Relaxed structures: Fm-3m AgCl(100) on C2/c Bi2Se3O10(100)

4 cells of AgCl(100) on 1 of Bi2Se3O10(100), with [01-1] along [010]; the film is strained by +3.2% and −4.7% in the plane and +0.9% along its normal. The learned potential PET-MAD placed the film on the substrate, for up to three pairs of terminations. DFT then relaxed up to 6 Å on each side of the interface, with the rest of the substrate held and the rest of the film rigid, and the same atoms of each slab alone.

The interface (32 Ag, 12 Bi, 32 Cl, 60 O and 18 Se atoms), relaxed in r2SCAN+rVV10:
154
Lattice="7.4169 0 0 0 8.0286 0 0 0 57.6" pbc="T T F"
O 2.731 4.581 6.621
O 4.825 6.294 7.144
Se 4.048 4.921 7.478
O 5.055 3.587 7.692
O 6.053 1.399 8.91
Se 0.421 3.93 9.033
Se 6.616 7.856 9.074
O 3.583 4.991 9.157
O 0.79 5.569 9.289
Bi 4.644 2.897 9.873
O 1.562 3.025 9.914
Bi 2.533 6.809 9.976
O 5.446 7.113 10.085
O 6.557 3.883 10.248
O 0.48 0.028 10.279
O 2.877 0.779 11.542
O 4.517 4.747 11.721
O 5.398 1.629 11.79
O 2.052 5.735 11.765
Bi 0.954 1.98 11.861
Bi 6.289 6.097 11.927
O 2.705 3.248 12.541
Se 4.204 0.907 12.73
O 4.59 7.267 12.73
Se 3.153 4.854 12.779
O 0.087 3.872 13.199
O 7.329 7.886 13.199
O 1.726 1.313 14.312
O 5.691 5.327 14.312
Se 6.581 3.958 14.571
Se 0.836 7.972 14.571
O 5.691 2.588 14.83
O 1.726 6.603 14.83
O 7.329 0.029 15.944
O 0.087 4.043 15.944
O 4.645 0.603 16.416
Se 3.155 2.959 16.36
O 2.772 4.617 16.416
Se 4.262 6.973 16.36
Bi 6.337 1.843 17.225
Bi 1.079 5.857 17.225
O 1.956 2.198 17.32
O 5.461 6.212 17.32
O 4.435 3.033 17.574
O 2.982 7.047 17.574
O 6.691 3.907 18.835
O 0.726 7.921 18.835
O 5.665 0.728 19.089
O 1.752 4.742 19.089
Bi 2.629 1.083 19.185
Bi 4.788 5.097 19.185
O 0.937 2.323 19.993
Se 0.554 3.981 20.05
O 6.48 6.337 19.993
Se 6.863 7.996 20.05
O 3.621 2.897 20.466
O 3.796 6.911 20.466
O 1.982 0.337 21.58
O 5.434 4.352 21.58
Se 4.545 2.982 21.838
Se 2.872 6.997 21.838
O 5.434 1.613 22.097
O 1.982 5.627 22.097
O 3.621 3.068 23.211
O 3.796 7.082 23.211
Se 0.605 2.108 23.636
Se 6.994 6.074 23.638
O 6.54 7.71 23.647
O 1.006 3.722 23.996
Bi 4.853 0.831 24.523
O 1.64 1.186 24.631
O 6.584 2.238 24.612
Bi 2.797 4.965 24.556
O 5.764 5.312 24.553
O 0.84 6.168 24.875
O 4.627 3.056 26.105
O 3.348 6.92 26.167
Bi 6.539 4.08 26.287
O 5.772 7.867 26.372
Bi 1.231 0.163 26.547
O 2.277 3.992 26.529
O 0.218 2.073 27.027
O 2.991 1.417 27.148
Se 3.397 3.058 27.402
Se 4.608 7.068 27.372
O 5.198 5.5 27.479
Se 0.115 2.123 28.759
O 6.05 2.839 28.845
O 0.368 0.489 28.969
O 1.354 3.105 29.168
Cl 3.527 5.74 30.688
Cl 3.558 1.466 31.032
Ag 5.224 3.753 31.094
Cl 7.201 5.779 31.089
Ag 1.6 7.712 31.152
Ag 5.454 7.695 31.233
Ag 1.919 3.782 31.403
Cl 7.156 1.861 31.569
Ag 3.43 1.744 33.832
Ag 3.393 5.789 33.766
Cl 5.183 3.823 33.917
Ag 7.12 5.755 33.87
Cl 1.578 3.778 34.005
Cl 1.602 7.741 33.951
Cl 5.251 7.729 34
Ag 7.079 1.759 34.139
Cl 3.417 1.744 36.728
Cl 7.126 1.744 36.728
Ag 1.563 3.752 36.728
Ag 5.272 3.752 36.728
Cl 3.417 5.759 36.728
Cl 7.126 5.759 36.728
Ag 1.563 7.766 36.728
Ag 5.272 7.766 36.728
Ag 3.417 1.744 39.504
Ag 7.126 1.744 39.504
Cl 1.563 3.752 39.504
Cl 5.272 3.752 39.504
Ag 3.417 5.759 39.504
Ag 7.126 5.759 39.504
Cl 1.563 7.766 39.504
Cl 5.272 7.766 39.504
Cl 3.417 1.744 42.279
Cl 7.126 1.744 42.279
Ag 1.563 3.752 42.279
Ag 5.272 3.752 42.279
Cl 3.417 5.759 42.279
Cl 7.126 5.759 42.279
Ag 1.563 7.766 42.279
Ag 5.272 7.766 42.279
Ag 3.417 1.744 45.054
Ag 7.126 1.744 45.054
Cl 1.563 3.752 45.054
Cl 5.272 3.752 45.054
Ag 3.417 5.759 45.054
Ag 7.126 5.759 45.054
Cl 1.563 7.766 45.054
Cl 5.272 7.766 45.054
Cl 3.446 1.754 47.79
Cl 7.154 1.754 47.79
Cl 3.446 5.768 47.79
Cl 7.154 5.768 47.79
Ag 1.591 3.757 47.923
Ag 5.299 3.757 47.923
Ag 1.591 7.771 47.923
Ag 5.299 7.771 47.923
Ag 3.426 1.754 50.501
Ag 7.134 1.754 50.501
Ag 3.426 5.769 50.501
Ag 7.134 5.769 50.501
Cl 1.573 3.766 50.718
Cl 5.281 3.766 50.718
Cl 1.573 7.78 50.718
Cl 5.281 7.78 50.718

The strained slab of Fm-3m AgCl(100) alone (32 Ag and 32 Cl atoms), relaxed in r2SCAN+rVV10:
64
Lattice="7.4169 0 0 0 8.0286 0 0 0 33.6" pbc="T T F"
Cl 7.18 2.809 6.927
Cl 7.181 6.826 6.932
Cl 3.472 2.192 7.074
Cl 3.473 6.202 7.085
Ag 1.551 0.581 7.37
Ag 5.39 0.573 7.353
Ag 1.54 4.598 7.357
Ag 5.386 4.58 7.357
Ag 7.189 1.746 9.668
Ag 7.164 5.761 9.667
Ag 3.456 1.76 9.874
Ag 3.483 5.774 9.883
Cl 1.595 3.767 9.967
Cl 5.346 3.752 9.97
Cl 1.593 7.763 9.972
Cl 5.343 7.788 9.969
Cl 3.461 1.743 12.689
Cl 7.169 1.743 12.689
Ag 1.606 3.75 12.689
Ag 5.315 3.75 12.689
Cl 3.461 5.757 12.689
Cl 7.169 5.757 12.689
Ag 1.606 7.764 12.689
Ag 5.315 7.764 12.689
Ag 3.461 1.743 15.464
Ag 7.169 1.743 15.464
Cl 1.606 3.75 15.464
Cl 5.315 3.75 15.464
Ag 3.461 5.757 15.464
Ag 7.169 5.757 15.464
Cl 1.606 7.764 15.464
Cl 5.315 7.764 15.464
Cl 3.461 1.743 18.239
Cl 7.169 1.743 18.239
Ag 1.606 3.75 18.239
Ag 5.315 3.75 18.239
Cl 3.461 5.757 18.239
Cl 7.169 5.757 18.239
Ag 1.606 7.764 18.239
Ag 5.315 7.764 18.239
Ag 3.461 1.743 21.015
Ag 7.169 1.743 21.015
Cl 1.606 3.75 21.015
Cl 5.315 3.75 21.015
Ag 3.461 5.757 21.015
Ag 7.169 5.757 21.015
Cl 1.606 7.764 21.015
Cl 5.315 7.764 21.015
Cl 3.489 1.752 23.751
Cl 7.197 1.752 23.751
Cl 3.489 5.766 23.751
Cl 7.197 5.766 23.751
Ag 1.634 3.755 23.884
Ag 5.343 3.755 23.884
Ag 1.634 7.769 23.884
Ag 5.343 7.769 23.884
Ag 3.469 1.752 26.462
Ag 7.178 1.752 26.462
Ag 3.469 5.767 26.462
Ag 7.178 5.767 26.462
Cl 1.616 3.764 26.679
Cl 5.324 3.764 26.679
Cl 1.616 7.779 26.679
Cl 5.324 7.779 26.679
